Relaxed structures from a DFT study of the reaction Si3H8(g) → Si2H5* + SiH3* (dissociative adsorption) at two neighbouring rebonded atoms at a step's foot (bare Si and bare Si) on otherwise H-covered Si(001)-2×1 with rebonded SB steps

They can include metastable forms and reference structures, such as a clean host or a free molecule. Learned potentials proposed many of the starting structures, and made any amorphous part.

A slab (H98Si207), relaxed in r2SCAN+rVV10 with the first 128 atoms held:
305
Lattice="15.3748 0 0 0 30.7495 0 0 0 25" pbc="T T F"
H 1.922 0.789 6
H 5.766 0.789 6
H 9.609 0.789 6
H 13.453 0.789 6
H 1.922 3.055 6
H 5.766 3.055 6
H 9.609 3.055 6
H 13.453 3.055 6
H 1.922 4.633 6
H 5.766 4.633 6
H 9.609 4.633 6
H 13.453 4.633 6
H 1.922 6.899 6
H 5.766 6.899 6
H 9.609 6.899 6
H 13.453 6.899 6
H 1.922 8.476 6
H 5.766 8.476 6
H 9.609 8.476 6
H 13.453 8.476 6
H 1.922 10.742 6
H 5.766 10.742 6
H 9.609 10.742 6
H 13.453 10.742 6
H 1.922 12.32 6
H 5.766 12.32 6
H 9.609 12.32 6
H 13.453 12.32 6
H 1.922 14.586 6
H 5.766 14.586 6
H 9.609 14.586 6
H 13.453 14.586 6
H 1.922 16.164 6
H 5.766 16.164 6
H 9.609 16.164 6
H 13.453 16.164 6
H 1.922 18.43 6
H 5.766 18.43 6
H 9.609 18.43 6
H 13.453 18.43 6
H 1.922 20.007 6
H 5.766 20.007 6
H 9.609 20.007 6
H 13.453 20.007 6
H 1.922 22.273 6
H 5.766 22.273 6
H 9.609 22.273 6
H 13.453 22.273 6
H 1.922 23.851 6
H 5.766 23.851 6
H 9.609 23.851 6
H 13.453 23.851 6
H 1.922 26.117 6
H 5.766 26.117 6
H 9.609 26.117 6
H 13.453 26.117 6
H 1.922 27.695 6
H 5.766 27.695 6
H 9.609 27.695 6
H 13.453 27.695 6
H 1.922 29.961 6
H 5.766 29.961 6
H 9.609 29.961 6
H 13.453 29.961 6
Si 1.922 1.922 6.968
Si 5.766 1.922 6.968
Si 9.609 1.922 6.968
Si 13.453 1.922 6.968
Si 1.922 5.766 6.968
Si 5.766 5.766 6.968
Si 9.609 5.766 6.968
Si 13.453 5.766 6.968
Si 1.922 9.609 6.968
Si 5.766 9.609 6.968
Si 9.609 9.609 6.968
Si 13.453 9.609 6.968
Si 1.922 13.453 6.968
Si 5.766 13.453 6.968
Si 9.609 13.453 6.968
Si 13.453 13.453 6.968
Si 1.922 17.297 6.968
Si 5.766 17.297 6.968
Si 9.609 17.297 6.968
Si 13.453 17.297 6.968
Si 1.922 21.14 6.968
Si 5.766 21.14 6.968
Si 9.609 21.14 6.968
Si 13.453 21.14 6.968
Si 1.922 24.984 6.968
Si 5.766 24.984 6.968
Si 9.609 24.984 6.968
Si 13.453 24.984 6.968
Si 1.922 28.828 6.968
Si 5.766 28.828 6.968
Si 9.609 28.828 6.968
Si 13.453 28.828 6.968
Si 0 1.922 8.327
Si 3.844 1.922 8.327
Si 7.687 1.922 8.327
Si 11.531 1.922 8.327
Si 0 5.766 8.327
Si 3.844 5.766 8.327
Si 7.687 5.766 8.327
Si 11.531 5.766 8.327
Si 0 9.609 8.327
Si 3.844 9.609 8.327
Si 7.687 9.609 8.327
Si 11.531 9.609 8.327
Si 0 13.453 8.327
Si 3.844 13.453 8.327
Si 7.687 13.453 8.327
Si 11.531 13.453 8.327
Si 0 17.297 8.327
Si 3.844 17.297 8.327
Si 7.687 17.297 8.327
Si 11.531 17.297 8.327
Si 0 21.14 8.327
Si 3.844 21.14 8.327
Si 7.687 21.14 8.327
Si 11.531 21.14 8.327
Si 0 24.984 8.327
Si 3.844 24.984 8.327
Si 7.687 24.984 8.327
Si 11.531 24.984 8.327
Si 0 28.828 8.327
Si 3.844 28.828 8.327
Si 7.687 28.828 8.327
Si 11.531 28.828 8.327
Si 0 3.844 9.63
Si 3.843 3.844 9.629
Si 7.688 3.844 9.63
Si 11.531 3.844 9.629
Si 3.865 11.525 9.617
Si 7.669 11.526 9.618
Si 11.552 11.526 9.614
Si 15.356 11.527 9.615
Si 3.863 26.91 9.616
Si 7.668 26.91 9.616
Si 11.551 26.91 9.616
Si 15.355 26.911 9.616
Si 3.865 15.382 9.666
Si 7.662 15.381 9.668
Si 11.56 15.382 9.665
Si 15.349 15.38 9.669
Si 3.876 19.218 9.711
Si 7.654 19.218 9.711
Si 11.564 19.218 9.711
Si 15.342 19.218 9.711
Si 3.868 23.056 9.669
Si 7.662 23.056 9.669
Si 11.556 23.056 9.669
Si 15.35 23.056 9.669
Si 3.848 7.719 9.798
Si 7.686 7.719 9.797
Si 11.531 7.718 9.797
Si 15.373 7.717 9.795
Si 3.844 30.718 9.793
Si 7.685 30.718 9.794
Si 11.534 30.718 9.793
Si 15.373 30.719 9.794
Si 1.922 3.844 10.945
Si 5.764 3.843 10.943
Si 9.61 3.844 10.944
Si 13.453 3.844 10.945
Si 1.922 11.498 10.869
Si 9.612 11.496 10.87
Si 9.614 15.387 10.945
Si 1.922 26.94 10.869
Si 9.609 26.939 10.869
Si 5.767 11.578 10.963
Si 13.453 11.581 10.956
Si 1.921 15.381 10.953
Si 1.922 19.218 11.006
Si 9.609 19.219 11.006
Si 1.922 23.056 10.953
Si 9.609 23.056 10.953
Si 5.765 26.856 10.957
Si 13.453 26.857 10.958
Si 5.761 15.434 11.067
Si 13.453 15.428 11.074
Si 5.765 23.009 11.073
Si 13.453 23.009 11.073
Si 1.922 7.757 11.235
Si 9.607 7.758 11.241
Si 13.453 7.777 11.245
Si 5.765 19.219 11.174
Si 13.453 19.218 11.174
Si 1.922 30.679 11.234
Si 5.763 30.655 11.241
Si 9.611 30.675 11.23
Si 13.453 30.659 11.245
Si 5.769 7.779 11.252
Si 9.621 13.401 12.148
Si 1.922 13.394 12.161
Si 1.922 25.043 12.161
Si 9.609 25.043 12.161
Si 5.755 13.478 12.329
Si 13.452 13.47 12.339
Si 1.921 17.269 12.304
Si 9.609 17.27 12.304
Si 1.922 21.168 12.304
Si 9.609 21.168 12.304
Si 5.765 24.966 12.338
Si 13.453 24.966 12.338
Si 1.922 2.009 12.429
Si 5.761 1.997 12.42
Si 9.613 2.004 12.422
Si 13.453 2.003 12.426
Si 1.923 5.677 12.431
Si 5.765 5.681 12.429
Si 9.608 5.675 12.433
Si 13.452 5.684 12.428
Si 1.92 9.848 12.524
Si 9.607 9.852 12.534
Si 1.922 28.588 12.525
Si 9.61 28.587 12.525
Si 5.768 9.883 12.576
Si 13.452 9.88 12.555
Si 5.764 17.273 12.556
Si 13.452 17.272 12.557
Si 5.765 21.165 12.556
Si 13.453 21.164 12.556
Si 5.765 28.556 12.559
Si 13.453 28.557 12.559
Si 7.75 13.158 13.529
Si 3.846 2.636 13.642
Si 7.685 2.618 13.629
Si 11.532 2.636 13.641
Si 15.373 2.638 13.642
Si 3.846 5.047 13.645
Si 7.684 5.023 13.634
Si 11.533 5.047 13.645
Si 15.373 5.049 13.642
Si 0.062 13.134 13.567
Si 3.78 13.135 13.57
Si 11.468 13.133 13.57
Si 0.062 25.303 13.567
Si 3.781 25.303 13.567
Si 7.75 25.303 13.567
Si 11.469 25.303 13.567
Si 0.021 10.635 13.735
Si 3.815 10.638 13.738
Si 11.511 10.634 13.739
Si 7.713 10.668 13.748
Si 0.024 27.802 13.736
Si 3.82 27.801 13.736
Si 7.711 27.802 13.736
Si 11.507 27.801 13.736
Si 0.115 17.18 13.804
Si 3.727 17.181 13.805
Si 7.802 17.181 13.804
Si 11.415 17.179 13.805
Si 0.115 21.256 13.804
Si 3.728 21.256 13.804
Si 7.803 21.257 13.804
Si 11.415 21.256 13.804
Si 0.711 15.067 14.902
Si 3.132 15.068 14.903
Si 8.394 15.065 14.895
Si 10.815 15.066 14.902
Si 0.711 23.369 14.901
Si 3.132 23.369 14.901
Si 8.399 23.37 14.901
Si 10.819 23.369 14.901
H -0.001 2.111 15.039
H 3.847 2.108 15.038
H 7.686 2.097 15.028
H 11.53 2.108 15.038
H 7.68 5.508 15.042
H -0.001 5.575 15.04
H 3.848 5.572 15.043
H 11.533 5.571 15.044
Si 0.714 19.218 14.981
Si 3.129 19.219 14.981
Si 8.401 19.219 14.98
Si 10.816 19.218 14.981
H 0.032 10.142 15.144
H 3.795 10.147 15.148
H 11.511 10.138 15.146
H 0.04 28.293 15.146
H 3.804 28.293 15.146
H 7.727 28.293 15.145
H 11.491 28.293 15.146
Si 7.856 10.354 16.062
H 9.024 7.419 16.16
H 5.616 12.622 16.205
H 6.607 7.478 16.272
H 7.902 15.049 16.306
H 0.226 15.067 16.314
H 3.618 15.066 16.316
H 11.298 15.066 16.316
H 0.227 23.369 16.314
H 3.616 23.369 16.314
H 7.915 23.37 16.314
H 11.304 23.369 16.314
H 9.155 10.986 16.443
H 0.221 19.219 16.391
H 3.622 19.219 16.391
H 7.907 19.219 16.39
H 11.309 19.219 16.391
Si 7.856 8.126 16.748
Si 6.156 11.577 17.12
H 5.039 10.685 17.519
H 7.919 8.007 18.229
H 6.688 12.243 18.337

A slab (H98Si207), relaxed in r2SCAN+rVV10 with the first 128 atoms held:
305
Lattice="15.3748 0 0 0 30.7495 0 0 0 25" pbc="T T F"
H 1.922 0.789 6
H 5.766 0.789 6
H 9.609 0.789 6
H 13.453 0.789 6
H 1.922 3.055 6
H 5.766 3.055 6
H 9.609 3.055 6
H 13.453 3.055 6
H 1.922 4.633 6
H 5.766 4.633 6
H 9.609 4.633 6
H 13.453 4.633 6
H 1.922 6.899 6
H 5.766 6.899 6
H 9.609 6.899 6
H 13.453 6.899 6
H 1.922 8.476 6
H 5.766 8.476 6
H 9.609 8.476 6
H 13.453 8.476 6
H 1.922 10.742 6
H 5.766 10.742 6
H 9.609 10.742 6
H 13.453 10.742 6
H 1.922 12.32 6
H 5.766 12.32 6
H 9.609 12.32 6
H 13.453 12.32 6
H 1.922 14.586 6
H 5.766 14.586 6
H 9.609 14.586 6
H 13.453 14.586 6
H 1.922 16.164 6
H 5.766 16.164 6
H 9.609 16.164 6
H 13.453 16.164 6
H 1.922 18.43 6
H 5.766 18.43 6
H 9.609 18.43 6
H 13.453 18.43 6
H 1.922 20.007 6
H 5.766 20.007 6
H 9.609 20.007 6
H 13.453 20.007 6
H 1.922 22.273 6
H 5.766 22.273 6
H 9.609 22.273 6
H 13.453 22.273 6
H 1.922 23.851 6
H 5.766 23.851 6
H 9.609 23.851 6
H 13.453 23.851 6
H 1.922 26.117 6
H 5.766 26.117 6
H 9.609 26.117 6
H 13.453 26.117 6
H 1.922 27.695 6
H 5.766 27.695 6
H 9.609 27.695 6
H 13.453 27.695 6
H 1.922 29.961 6
H 5.766 29.961 6
H 9.609 29.961 6
H 13.453 29.961 6
Si 1.922 1.922 6.968
Si 5.766 1.922 6.968
Si 9.609 1.922 6.968
Si 13.453 1.922 6.968
Si 1.922 5.766 6.968
Si 5.766 5.766 6.968
Si 9.609 5.766 6.968
Si 13.453 5.766 6.968
Si 1.922 9.609 6.968
Si 5.766 9.609 6.968
Si 9.609 9.609 6.968
Si 13.453 9.609 6.968
Si 1.922 13.453 6.968
Si 5.766 13.453 6.968
Si 9.609 13.453 6.968
Si 13.453 13.453 6.968
Si 1.922 17.297 6.968
Si 5.766 17.297 6.968
Si 9.609 17.297 6.968
Si 13.453 17.297 6.968
Si 1.922 21.14 6.968
Si 5.766 21.14 6.968
Si 9.609 21.14 6.968
Si 13.453 21.14 6.968
Si 1.922 24.984 6.968
Si 5.766 24.984 6.968
Si 9.609 24.984 6.968
Si 13.453 24.984 6.968
Si 1.922 28.828 6.968
Si 5.766 28.828 6.968
Si 9.609 28.828 6.968
Si 13.453 28.828 6.968
Si 0 1.922 8.327
Si 3.844 1.922 8.327
Si 7.687 1.922 8.327
Si 11.531 1.922 8.327
Si 0 5.766 8.327
Si 3.844 5.766 8.327
Si 7.687 5.766 8.327
Si 11.531 5.766 8.327
Si 0 9.609 8.327
Si 3.844 9.609 8.327
Si 7.687 9.609 8.327
Si 11.531 9.609 8.327
Si 0 13.453 8.327
Si 3.844 13.453 8.327
Si 7.687 13.453 8.327
Si 11.531 13.453 8.327
Si 0 17.297 8.327
Si 3.844 17.297 8.327
Si 7.687 17.297 8.327
Si 11.531 17.297 8.327
Si 0 21.14 8.327
Si 3.844 21.14 8.327
Si 7.687 21.14 8.327
Si 11.531 21.14 8.327
Si 0 24.984 8.327
Si 3.844 24.984 8.327
Si 7.687 24.984 8.327
Si 11.531 24.984 8.327
Si 0 28.828 8.327
Si 3.844 28.828 8.327
Si 7.687 28.828 8.327
Si 11.531 28.828 8.327
Si 0.002 3.844 9.63
Si 3.846 3.844 9.629
Si 7.688 3.844 9.63
Si 11.531 3.844 9.631
Si 3.875 11.526 9.621
Si 7.647 11.53 9.609
Si 11.542 11.529 9.61
Si 15.36 11.523 9.62
Si 3.863 26.91 9.615
Si 7.668 26.911 9.615
Si 11.551 26.91 9.616
Si 15.355 26.91 9.616
Si 3.874 15.379 9.67
Si 7.659 15.38 9.67
Si 11.552 15.38 9.669
Si 15.354 15.38 9.67
Si 3.877 19.218 9.71
Si 7.653 19.218 9.71
Si 11.563 19.218 9.711
Si 15.342 19.218 9.711
Si 3.868 23.056 9.668
Si 7.662 23.056 9.668
Si 11.556 23.056 9.669
Si 15.35 23.056 9.669
Si 0.007 7.716 9.791
Si 3.857 7.72 9.8
Si 7.675 7.714 9.792
Si 11.526 7.717 9.791
Si -0.001 30.719 9.794
Si 3.847 30.719 9.794
Si 7.685 30.719 9.794
Si 11.533 30.719 9.795
Si 9.593 11.513 10.846
Si 1.925 3.843 10.944
Si 5.767 3.848 10.947
Si 9.609 3.847 10.946
Si 13.455 3.841 10.945
Si 1.929 11.494 10.87
Si 1.922 26.939 10.869
Si 9.609 26.94 10.869
Si 5.769 11.559 10.982
Si 13.443 11.58 10.956
Si 1.926 15.378 10.953
Si 9.606 15.383 10.954
Si 1.922 19.217 11.006
Si 9.608 19.219 11.006
Si 1.922 23.055 10.953
Si 9.609 23.056 10.953
Si 5.766 26.857 10.958
Si 13.453 26.856 10.958
Si 5.768 15.412 11.082
Si 13.452 15.432 11.068
Si 5.765 23.008 11.073
Si 13.453 23.008 11.073
Si 1.927 7.759 11.234
Si 9.602 7.767 11.221
Si 13.454 7.757 11.229
Si 5.765 19.215 11.173
Si 13.452 19.217 11.174
Si 1.924 30.677 11.234
Si 5.767 30.66 11.246
Si 9.609 30.679 11.234
Si 13.453 30.656 11.244
Si 5.771 7.807 11.265
Si 1.936 13.39 12.163
Si 9.57 13.395 12.16
Si 1.922 25.042 12.161
Si 9.609 25.043 12.161
Si 13.466 13.473 12.336
Si 1.924 17.266 12.304
Si 9.602 17.27 12.305
Si 1.922 21.166 12.304
Si 9.608 21.168 12.304
Si 5.766 24.966 12.337
Si 13.453 24.965 12.338
Si 1.926 2.008 12.427
Si 5.768 2.006 12.427
Si 9.607 2.011 12.428
Si 13.455 1.999 12.426
Si 1.927 5.678 12.427
Si 5.768 5.696 12.421
Si 9.605 5.689 12.426
Si 13.458 5.679 12.433
Si 5.789 13.455 12.352
Si 1.942 9.847 12.528
Si 9.45 9.86 12.481
Si 1.922 28.587 12.525
Si 9.609 28.588 12.526
Si 13.483 9.845 12.551
Si 5.862 9.893 12.613
Si 5.766 17.267 12.552
Si 13.453 17.271 12.559
Si 5.765 21.162 12.554
Si 13.453 21.163 12.556
Si 5.766 28.557 12.559
Si 13.453 28.556 12.56
Si 11.439 10.687 13.44
Si 11.458 13.192 13.536
Si 0.002 2.631 13.64
Si 3.848 2.64 13.642
Si 7.687 2.643 13.644
Si 11.533 2.634 13.639
Si 0.008 5.041 13.642
Si 11.529 5.043 13.633
Si 3.852 5.052 13.64
Si 7.684 5.056 13.641
Si 0.072 13.139 13.567
Si 3.796 13.12 13.569
Si 7.754 13.056 13.605
Si 0.063 25.302 13.567
Si 3.782 25.302 13.567
Si 7.749 25.303 13.567
Si 11.468 25.302 13.567
Si 0.04 10.645 13.736
Si 3.858 10.615 13.736
Si 0.024 27.801 13.736
Si 3.82 27.801 13.736
Si 7.711 27.801 13.737
Si 11.507 27.801 13.736
Si 0.118 17.18 13.804
Si 3.731 17.177 13.803
Si 7.798 17.173 13.807
Si 11.412 17.186 13.801
Si 0.116 21.255 13.804
Si 3.729 21.254 13.803
Si 7.802 21.254 13.804
Si 11.414 21.256 13.803
Si 7.739 10.507 14.06
H 10.209 8.04 14.778
Si 8.369 15.042 14.882
Si 0.721 15.07 14.903
Si 3.142 15.058 14.897
Si 10.787 15.086 14.909
Si 0.712 23.368 14.9
Si 3.133 23.368 14.9
Si 8.398 23.368 14.9
Si 10.818 23.369 14.9
H 0.001 2.108 15.039
H 3.846 2.114 15.04
H 7.689 2.116 15.042
H 11.533 2.119 15.041
H 0.011 5.557 15.044
H 3.846 5.576 15.038
H 7.693 5.585 15.039
H 11.531 5.556 15.04
Si 0.717 19.217 14.981
Si 3.131 19.215 14.979
Si 8.397 19.215 14.979
Si 10.811 19.221 14.982
H 0.03 10.148 15.145
H 11.274 10.226 15.098
H 0.039 28.292 15.146
H 3.804 28.293 15.146
H 7.727 28.293 15.146
H 11.492 28.293 15.146
H 13.704 7.71 15.241
H 3.797 10.141 15.152
Si 10.829 8.883 15.829
H 0.231 15.065 16.315
H 3.618 15.068 16.313
H 7.911 15.071 16.306
H 11.299 15.057 16.312
H 0.228 23.368 16.314
H 3.616 23.368 16.313
H 7.914 23.369 16.313
H 11.303 23.369 16.314
H 0.223 19.217 16.39
H 3.623 19.218 16.39
H 7.907 19.221 16.39
H 11.307 19.219 16.391
Si 12.925 8.051 16.459
H 13.64 9.089 17.242
H 12.734 6.839 17.292
H 8.06 8.881 17.312
H 9.155 11.077 17.391
Si 9.335 9.611 17.486
H 9.933 9.288 18.811

A slab (H98Si207), relaxed in r2SCAN+rVV10 with the first 128 atoms held:
305
Lattice="15.3748 0 0 0 30.7495 0 0 0 25" pbc="T T F"
H 1.922 0.789 6
H 5.766 0.789 6
H 9.609 0.789 6
H 13.453 0.789 6
H 1.922 3.055 6
H 5.766 3.055 6
H 9.609 3.055 6
H 13.453 3.055 6
H 1.922 4.633 6
H 5.766 4.633 6
H 9.609 4.633 6
H 13.453 4.633 6
H 1.922 6.899 6
H 5.766 6.899 6
H 9.609 6.899 6
H 13.453 6.899 6
H 1.922 8.476 6
H 5.766 8.476 6
H 9.609 8.476 6
H 13.453 8.476 6
H 1.922 10.742 6
H 5.766 10.742 6
H 9.609 10.742 6
H 13.453 10.742 6
H 1.922 12.32 6
H 5.766 12.32 6
H 9.609 12.32 6
H 13.453 12.32 6
H 1.922 14.586 6
H 5.766 14.586 6
H 9.609 14.586 6
H 13.453 14.586 6
H 1.922 16.164 6
H 5.766 16.164 6
H 9.609 16.164 6
H 13.453 16.164 6
H 1.922 18.43 6
H 5.766 18.43 6
H 9.609 18.43 6
H 13.453 18.43 6
H 1.922 20.007 6
H 5.766 20.007 6
H 9.609 20.007 6
H 13.453 20.007 6
H 1.922 22.273 6
H 5.766 22.273 6
H 9.609 22.273 6
H 13.453 22.273 6
H 1.922 23.851 6
H 5.766 23.851 6
H 9.609 23.851 6
H 13.453 23.851 6
H 1.922 26.117 6
H 5.766 26.117 6
H 9.609 26.117 6
H 13.453 26.117 6
H 1.922 27.695 6
H 5.766 27.695 6
H 9.609 27.695 6
H 13.453 27.695 6
H 1.922 29.961 6
H 5.766 29.961 6
H 9.609 29.961 6
H 13.453 29.961 6
Si 1.922 1.922 6.968
Si 5.766 1.922 6.968
Si 9.609 1.922 6.968
Si 13.453 1.922 6.968
Si 1.922 5.766 6.968
Si 5.766 5.766 6.968
Si 9.609 5.766 6.968
Si 13.453 5.766 6.968
Si 1.922 9.609 6.968
Si 5.766 9.609 6.968
Si 9.609 9.609 6.968
Si 13.453 9.609 6.968
Si 1.922 13.453 6.968
Si 5.766 13.453 6.968
Si 9.609 13.453 6.968
Si 13.453 13.453 6.968
Si 1.922 17.297 6.968
Si 5.766 17.297 6.968
Si 9.609 17.297 6.968
Si 13.453 17.297 6.968
Si 1.922 21.14 6.968
Si 5.766 21.14 6.968
Si 9.609 21.14 6.968
Si 13.453 21.14 6.968
Si 1.922 24.984 6.968
Si 5.766 24.984 6.968
Si 9.609 24.984 6.968
Si 13.453 24.984 6.968
Si 1.922 28.828 6.968
Si 5.766 28.828 6.968
Si 9.609 28.828 6.968
Si 13.453 28.828 6.968
Si 0 1.922 8.327
Si 3.844 1.922 8.327
Si 7.687 1.922 8.327
Si 11.531 1.922 8.327
Si 0 5.766 8.327
Si 3.844 5.766 8.327
Si 7.687 5.766 8.327
Si 11.531 5.766 8.327
Si 0 9.609 8.327
Si 3.844 9.609 8.327
Si 7.687 9.609 8.327
Si 11.531 9.609 8.327
Si 0 13.453 8.327
Si 3.844 13.453 8.327
Si 7.687 13.453 8.327
Si 11.531 13.453 8.327
Si 0 17.297 8.327
Si 3.844 17.297 8.327
Si 7.687 17.297 8.327
Si 11.531 17.297 8.327
Si 0 21.14 8.327
Si 3.844 21.14 8.327
Si 7.687 21.14 8.327
Si 11.531 21.14 8.327
Si 0 24.984 8.327
Si 3.844 24.984 8.327
Si 7.687 24.984 8.327
Si 11.531 24.984 8.327
Si 0 28.828 8.327
Si 3.844 28.828 8.327
Si 7.687 28.828 8.327
Si 11.531 28.828 8.327
Si 0 3.844 9.63
Si 3.844 3.844 9.63
Si 7.688 3.844 9.631
Si 11.53 3.844 9.631
Si 3.862 11.527 9.613
Si 7.669 11.525 9.62
Si 11.55 11.525 9.619
Si 15.356 11.527 9.613
Si 3.863 26.911 9.616
Si 7.668 26.911 9.616
Si 11.551 26.911 9.616
Si 15.355 26.911 9.616
Si 3.867 15.381 9.667
Si 7.661 15.381 9.668
Si 11.558 15.382 9.667
Si 15.352 15.381 9.667
Si 3.877 19.218 9.711
Si 7.654 19.218 9.711
Si 11.564 19.218 9.711
Si 15.342 19.218 9.711
Si 3.868 23.056 9.669
Si 7.662 23.056 9.669
Si 11.556 23.056 9.669
Si 15.35 23.056 9.669
Si -0.001 7.716 9.793
Si 3.845 7.717 9.793
Si 7.686 7.717 9.794
Si 11.534 7.716 9.793
Si 3.846 30.719 9.794
Si 7.685 30.719 9.794
Si 11.533 30.719 9.794
Si 15.373 30.719 9.794
Si 1.922 3.843 10.944
Si 5.766 3.843 10.945
Si 9.609 3.845 10.947
Si 13.452 3.843 10.945
Si 1.922 11.498 10.866
Si 9.61 11.499 10.882
Si 9.61 15.389 10.948
Si 1.922 26.94 10.869
Si 9.609 26.94 10.869
Si 5.765 11.578 10.958
Si 13.452 11.579 10.957
Si 1.922 15.38 10.954
Si 1.922 19.218 11.006
Si 9.609 19.219 11.007
Si 1.922 23.056 10.953
Si 9.609 23.057 10.953
Si 5.766 26.857 10.958
Si 13.453 26.857 10.958
Si 5.763 15.43 11.071
Si 13.455 15.431 11.071
Si 5.765 23.009 11.073
Si 13.453 23.009 11.073
Si 1.922 7.756 11.233
Si 5.765 7.772 11.241
Si 9.611 7.751 11.234
Si 13.454 7.772 11.242
Si 5.766 19.218 11.175
Si 13.453 19.218 11.175
Si 1.922 30.679 11.234
Si 5.765 30.659 11.245
Si 9.609 30.679 11.234
Si 13.453 30.658 11.244
Si 1.923 13.392 12.161
Si 9.61 13.406 12.157
Si 1.922 25.043 12.161
Si 9.609 25.043 12.161
Si 5.758 13.473 12.334
Si 13.46 13.473 12.334
Si 1.922 17.268 12.304
Si 9.609 17.271 12.307
Si 1.922 21.167 12.304
Si 9.609 21.169 12.304
Si 5.765 24.966 12.338
Si 13.453 24.966 12.338
Si 1.922 2.009 12.428
Si 5.765 2.003 12.427
Si 9.608 2.009 12.429
Si 13.453 2.001 12.426
Si 1.922 5.677 12.429
Si 5.765 5.682 12.427
Si 9.609 5.677 12.438
Si 13.453 5.682 12.429
Si 1.923 9.848 12.52
Si 9.616 9.83 12.531
Si 1.922 28.588 12.525
Si 9.609 28.588 12.525
Si 5.759 9.867 12.554
Si 13.46 9.868 12.553
Si 5.765 17.272 12.557
Si 13.453 17.272 12.557
Si 5.765 21.165 12.556
Si 13.453 21.165 12.556
Si 5.765 28.557 12.559
Si 13.453 28.557 12.559
Si 3.845 2.638 13.642
Si 7.685 2.638 13.643
Si 11.533 2.633 13.641
Si 15.373 2.637 13.642
Si -0.001 5.048 13.643
Si 3.845 5.049 13.643
Si 7.683 5.049 13.648
Si 11.533 5.044 13.646
Si 0.065 13.131 13.568
Si 3.781 13.13 13.57
Si 7.746 13.15 13.551
Si 11.473 13.152 13.555
Si 0.062 25.303 13.567
Si 3.781 25.303 13.567
Si 7.75 25.303 13.567
Si 11.469 25.303 13.567
Si 0.026 10.631 13.733
Si 3.818 10.631 13.736
Si 7.71 10.655 13.673
Si 11.518 10.655 13.687
Si 0.024 27.802 13.736
Si 3.82 27.802 13.736
Si 7.711 27.802 13.736
Si 11.507 27.802 13.736
Si 0.116 17.179 13.805
Si 3.728 17.179 13.805
Si 7.802 17.179 13.807
Si 11.415 17.181 13.806
Si 0.116 21.256 13.804
Si 3.728 21.256 13.804
Si 7.803 21.256 13.804
Si 11.415 21.257 13.804
H 9.544 7.893 14.83
Si 0.712 15.065 14.901
Si 3.133 15.065 14.902
Si 8.398 15.064 14.905
Si 10.819 15.068 14.906
Si 0.712 23.369 14.9
Si 3.132 23.369 14.9
Si 8.399 23.37 14.901
Si 10.819 23.37 14.901
H -0.001 2.11 15.039
H 3.844 2.111 15.039
H 7.685 2.109 15.04
H 11.533 2.107 15.038
H -0.001 5.574 15.041
H 3.845 5.576 15.04
H 7.679 5.574 15.046
H 11.536 5.558 15.048
Si 0.715 19.218 14.981
Si 3.129 19.218 14.981
Si 8.401 19.219 14.981
Si 10.816 19.22 14.981
H 0.041 10.139 15.143
H 3.788 10.137 15.144
H 0.039 28.293 15.146
H 3.804 28.293 15.146
H 7.727 28.293 15.146
H 11.492 28.293 15.146
H 9.588 11.443 16
Si 10.007 8.265 16.194
H 11.493 8.252 16.214
H 6.271 9.059 16.276
H 0.227 15.065 16.314
H 3.617 15.066 16.315
H 7.91 15.058 16.317
H 11.306 15.063 16.318
H 0.227 23.369 16.314
H 3.616 23.369 16.314
H 7.914 23.37 16.314
H 11.304 23.37 16.314
H 0.221 19.218 16.391
H 3.623 19.218 16.391
H 7.909 19.22 16.392
H 11.309 19.22 16.391
H 6.168 11.468 16.458
Si 9.133 10.327 16.878
Si 6.793 10.238 17.015
H 9.517 7.224 17.138
H 9.691 10.6 18.236
H 6.37 10.108 18.437
